Relaxed structures: P-3m1 Ti2O(0001) on F-43m AlSb(111)A

9 cells of Ti2O(0001) on 4 of AlSb(111)A, with [2-1-10] along [10-1]; the film is strained by −1.4% and −1.4% in the plane and +1.1% along its normal. The learned potential PET-MAD placed the film on the substrate, for up to three pairs of terminations. DFT then relaxed up to 6 Å on each side of the interface, with the rest of the substrate held and the rest of the film rigid, and the same atoms of each slab alone.

The interface (28 Al, 27 O, 28 Sb and 54 Ti atoms), relaxed in r2SCAN+rVV10:
137
Lattice="8.7189 0 0 -4.3594 7.5508 0 0 0 51.2" pbc="T T F"
Al 0.002 5.039 6.645
Sb 4.36 2.517 7.38
Sb 0.002 2.628 7.755
Sb -2.088 6.24 7.758
Sb 2.092 6.245 7.754
Al 0.003 0.008 8.313
Al 4.361 0.185 8.636
Al 2.34 3.688 8.631
Al 6.38 3.685 8.631
Sb 0.001 0 11.087
Sb 4.36 0.008 11.284
Sb 2.188 3.77 11.281
Sb 6.532 3.77 11.28
Al 2.18 1.258 12.107
Al 6.539 1.258 12.107
Al 0 5.034 12.107
Al 4.359 5.034 12.107
Sb 2.18 1.258 14.777
Sb 6.539 1.258 14.777
Sb 0 5.034 14.777
Sb 4.359 5.034 14.777
Al 0 2.517 15.667
Al 4.359 2.517 15.667
Al -2.18 6.292 15.667
Al 2.18 6.292 15.667
Sb 0 2.517 18.336
Sb 4.359 2.517 18.336
Sb -2.18 6.292 18.336
Sb 2.18 6.292 18.336
Al 0 0 19.226
Al 4.359 0 19.226
Al -2.18 3.775 19.226
Al 2.18 3.775 19.226
Sb 0 0 21.896
Sb 4.359 0 21.896
Sb -2.18 3.775 21.896
Sb 2.18 3.775 21.896
Al 2.18 1.258 22.786
Al 6.539 1.258 22.786
Al 0 5.034 22.786
Al 4.359 5.034 22.786
Sb 2.095 1.214 25.43
Sb 6.628 1.203 25.428
Sb 4.353 5.123 25.431
Sb -0.012 5.038 25.562
Al 4.362 2.511 25.768
Al -0.003 2.52 26.492
Al -2.195 6.297 26.496
Al 2.173 6.288 26.493
Sb 4.372 2.502 28.323
Sb 0.004 2.256 29.231
Sb -2.406 6.415 29.234
Sb 2.4 6.407 29.232
Al 4.348 0.165 29.488
Al 2.34 3.675 29.477
Al 6.385 3.692 29.487
Ti 0.02 5.014 31.142
Ti 4.358 7.543 31.343
Ti 4.369 2.503 31.425
Ti 1.491 2.531 31.742
Ti 7.251 2.53 31.741
Ti -2.883 5 31.746
Ti 2.904 4.981 31.742
Ti -1.42 7.535 31.746
Ti 1.427 7.543 31.741
Ti 1.422 0.806 33.84
Ti 7.303 0.808 33.84
Ti 0.007 3.393 33.819
Ti -1.403 5.835 33.827
Ti 1.415 5.834 33.82
Ti 4.364 5.902 33.84
Ti 4.364 0.86 33.897
Ti 2.946 3.324 33.898
Ti 5.788 3.327 33.897
O 0.007 1.678 35.178
O 2.892 1.651 35.199
O 5.838 1.654 35.198
O -1.444 4.181 35.185
O 1.459 4.182 35.185
O 4.368 4.207 35.199
O -2.887 6.691 35.181
O 0.008 6.696 35.185
O 2.902 6.691 35.178
Ti -1.44 2.5 36.501
Ti 1.458 2.499 36.502
Ti 4.368 2.502 36.505
Ti -2.897 5.024 36.501
Ti 0.009 5.019 36.505
Ti 2.915 5.024 36.502
Ti -4.351 7.536 36.499
Ti -1.448 7.533 36.502
Ti 1.466 7.534 36.501
Ti 1.457 0.827 38.726
Ti 4.363 0.827 38.726
Ti 7.27 0.827 38.726
Ti 0.004 3.344 38.726
Ti 2.91 3.344 38.726
Ti 5.816 3.344 38.726
Ti -1.449 5.861 38.726
Ti 1.457 5.861 38.726
Ti 4.363 5.861 38.726
O 0.004 1.666 40.044
O 2.91 1.666 40.044
O 5.816 1.666 40.044
O -1.449 4.183 40.044
O 1.457 4.183 40.044
O 4.363 4.183 40.044
O -2.902 6.7 40.044
O 0.004 6.7 40.044
O 2.91 6.7 40.044
Ti 1.457 2.504 41.33
Ti 4.364 2.504 41.33
Ti 7.27 2.504 41.33
Ti 0.004 5.021 41.33
Ti 2.91 5.021 41.33
Ti 5.817 5.021 41.33
Ti -1.449 7.538 41.33
Ti 1.457 7.538 41.33
Ti 4.364 7.538 41.33
Ti 1.456 0.83 43.683
Ti 4.362 0.83 43.683
Ti 7.268 0.83 43.683
Ti 0.002 3.347 43.683
Ti 2.909 3.347 43.683
Ti 5.815 3.347 43.683
Ti -1.451 5.864 43.683
Ti 1.456 5.864 43.683
Ti 4.362 5.864 43.683
O 0.002 1.669 44.588
O 2.908 1.669 44.588
O 5.815 1.669 44.588
O -1.451 4.185 44.588
O 1.455 4.185 44.588
O 4.362 4.185 44.588
O -2.904 6.702 44.588
O 0.002 6.702 44.588
O 2.908 6.702 44.588

The strained slab of P-3m1 Ti2O(0001) alone (27 O and 54 Ti atoms), relaxed in r2SCAN+rVV10:
81
Lattice="8.7189 0 0 -4.3594 7.5508 0 0 0 26.88" pbc="T T F"
Ti 1.455 2.498 6.988
Ti 4.361 2.499 6.987
Ti 7.268 2.499 6.987
Ti 0.002 5.017 6.988
Ti 2.909 5.017 6.988
Ti 5.815 5.016 6.988
Ti -1.452 7.533 6.988
Ti 1.456 7.534 6.988
Ti 4.362 7.534 6.987
Ti 1.468 0.814 9.187
Ti 4.374 0.814 9.186
Ti 7.281 0.814 9.187
Ti 0.015 3.331 9.186
Ti 2.921 3.331 9.186
Ti 5.827 3.331 9.186
Ti -1.439 5.848 9.187
Ti 1.468 5.848 9.187
Ti 4.374 5.848 9.187
O 0.015 1.653 10.511
O 2.922 1.653 10.51
O 5.828 1.653 10.51
O -1.438 4.17 10.511
O 1.468 4.17 10.51
O 4.375 4.17 10.51
O -2.891 6.687 10.511
O 0.015 6.687 10.511
O 2.922 6.687 10.511
Ti -1.435 2.49 11.833
Ti 1.471 2.49 11.833
Ti 4.377 2.49 11.833
Ti -2.889 5.007 11.833
Ti 0.018 5.007 11.833
Ti 2.924 5.007 11.833
Ti -4.342 7.524 11.833
Ti -1.435 7.524 11.833
Ti 1.471 7.524 11.833
Ti 1.465 0.815 14.057
Ti 4.371 0.815 14.057
Ti 7.277 0.815 14.057
Ti 0.012 3.332 14.057
Ti 2.918 3.332 14.057
Ti 5.824 3.332 14.057
Ti -1.442 5.849 14.057
Ti 1.465 5.849 14.057
Ti 4.371 5.849 14.057
O 0.012 1.654 15.374
O 2.918 1.654 15.374
O 5.824 1.654 15.374
O -1.442 4.171 15.374
O 1.465 4.171 15.374
O 4.371 4.171 15.374
O -2.895 6.688 15.374
O 0.012 6.688 15.374
O 2.918 6.688 15.374
Ti 1.465 2.492 16.66
Ti 4.371 2.492 16.66
Ti 7.278 2.492 16.66
Ti 0.012 5.009 16.66
Ti 2.918 5.009 16.66
Ti 5.824 5.009 16.66
Ti -1.441 7.526 16.66
Ti 1.465 7.526 16.66
Ti 4.371 7.526 16.66
Ti 1.463 0.818 19.013
Ti 4.37 0.818 19.013
Ti 7.276 0.818 19.013
Ti 0.01 3.335 19.013
Ti 2.916 3.335 19.013
Ti 5.823 3.335 19.013
Ti -1.443 5.852 19.013
Ti 1.463 5.852 19.013
Ti 4.37 5.852 19.013
O 0.01 1.657 19.918
O 2.916 1.657 19.918
O 5.822 1.657 19.918
O -1.443 4.174 19.918
O 1.463 4.174 19.918
O 4.369 4.174 19.918
O -2.897 6.691 19.918
O 0.01 6.691 19.918
O 2.916 6.691 19.918

The interface (28 Al, 27 O, 28 Sb and 54 Ti atoms), relaxed in r2SCAN+rVV10:
137
Lattice="8.7189 0 0 -4.3594 7.5508 0 0 0 51.84" pbc="T T F"
Sb 4.359 2.458 6.541
Sb -2.126 6.327 6.546
Sb 2.126 6.329 6.549
Al 4.357 0.007 7.709
Al 2.756 4.11 7.781
Al 5.966 4.109 7.783
Al 4.362 6.901 7.782
Sb 0.003 0.021 10.371
Sb 4.361 0.006 10.389
Sb -2.167 3.775 10.372
Sb 2.175 3.778 10.372
Al 2.193 1.262 11.259
Al 6.529 1.259 11.258
Al 4.364 5.043 11.269
Al 0.002 5.053 11.258
Sb 2.18 1.258 13.938
Sb 6.539 1.258 13.938
Sb 0 5.034 13.938
Sb 4.359 5.034 13.938
Al 0 2.517 14.828
Al 4.359 2.517 14.828
Al -2.18 6.292 14.828
Al 2.18 6.292 14.828
Sb 0 2.517 17.497
Sb 4.359 2.517 17.497
Sb -2.18 6.292 17.497
Sb 2.18 6.292 17.497
Al 0 0 18.387
Al 4.359 0 18.387
Al -2.18 3.775 18.387
Al 2.18 3.775 18.387
Sb 0 0 21.057
Sb 4.359 0 21.057
Sb -2.18 3.775 21.057
Sb 2.18 3.775 21.057
Al 2.18 1.258 21.947
Al 6.539 1.258 21.947
Al 0 5.034 21.947
Al 4.359 5.034 21.947
Sb 2.18 1.258 24.616
Sb 6.539 1.258 24.616
Sb 0 5.034 24.616
Sb 4.359 5.034 24.616
Al -2.181 6.293 25.167
Al -0.069 2.479 25.564
Al 4.427 2.478 25.559
Al 2.177 6.371 25.564
Al 2.194 3.763 28.123
Sb 4.519 2.42 28.193
Sb -0.14 2.45 28.2
Sb 2.161 6.44 28.2
Al 4.619 0.138 29.822
Al 8.418 0.168 29.805
Al 6.547 3.469 29.822
Sb -2.201 6.297 29.957
Sb 2.228 3.744 30.656
Ti -0.744 2.09 32.229
Ti 5.048 2.111 32.215
Ti 2.17 7.136 32.227
Ti -2.18 4.627 32.349
Ti -3.645 7.13 32.332
Ti -0.746 7.113 32.349
Ti 2.171 1.891 32.525
Ti 0.569 4.697 32.492
Ti 3.802 4.713 32.526
Ti 5.077 0.424 34.512
Ti 7.988 0.413 34.518
Ti 6.523 2.93 34.513
Ti 0.699 2.923 34.579
Ti 3.634 2.927 34.59
Ti 2.17 5.471 34.579
Ti 2.171 0.377 34.682
Ti -0.758 5.463 34.678
Ti 5.111 5.47 34.683
O 0.702 1.262 35.919
O 3.64 1.262 35.919
O 6.533 1.254 35.865
O -0.738 3.751 35.916
O 2.168 3.773 35.923
O 5.079 3.755 35.919
O 0.735 6.302 35.916
O 3.609 6.299 35.919
O -2.183 6.286 35.989
Ti -0.738 2.09 37.228
Ti 2.173 2.097 37.238
Ti 5.081 2.091 37.23
Ti -2.186 4.598 37.237
Ti 0.723 4.608 37.235
Ti 3.622 4.608 37.238
Ti -3.646 7.13 37.237
Ti -0.723 7.132 37.237
Ti 2.173 7.132 37.228
Ti 2.169 0.417 39.461
Ti 5.075 0.417 39.461
Ti 7.981 0.417 39.461
Ti 0.716 2.934 39.461
Ti 3.622 2.934 39.461
Ti 6.528 2.934 39.461
Ti -0.737 5.451 39.461
Ti 2.169 5.451 39.461
Ti 5.075 5.451 39.461
O 0.716 1.256 40.779
O 3.622 1.256 40.779
O 6.528 1.256 40.779
O -0.738 3.773 40.779
O 2.169 3.773 40.779
O 5.075 3.773 40.779
O -2.191 6.29 40.779
O 0.716 6.29 40.779
O 3.622 6.29 40.779
Ti -0.737 2.094 42.065
Ti 2.169 2.094 42.065
Ti 5.075 2.094 42.065
Ti -2.19 4.611 42.065
Ti 0.716 4.611 42.065
Ti 3.622 4.611 42.065
Ti -3.643 7.128 42.065
Ti -0.737 7.128 42.065
Ti 2.169 7.128 42.065
Ti 2.167 0.42 44.418
Ti 5.074 0.42 44.418
Ti 7.98 0.42 44.418
Ti 0.714 2.937 44.418
Ti 3.62 2.937 44.418
Ti 6.527 2.937 44.418
Ti -0.739 5.454 44.418
Ti 2.167 5.454 44.418
Ti 5.074 5.454 44.418
O 0.714 1.259 45.322
O 3.62 1.259 45.322
O 6.527 1.259 45.322
O -0.739 3.776 45.322
O 2.167 3.776 45.322
O 5.073 3.776 45.322
O -2.192 6.293 45.322
O 0.714 6.293 45.322
O 3.62 6.293 45.322
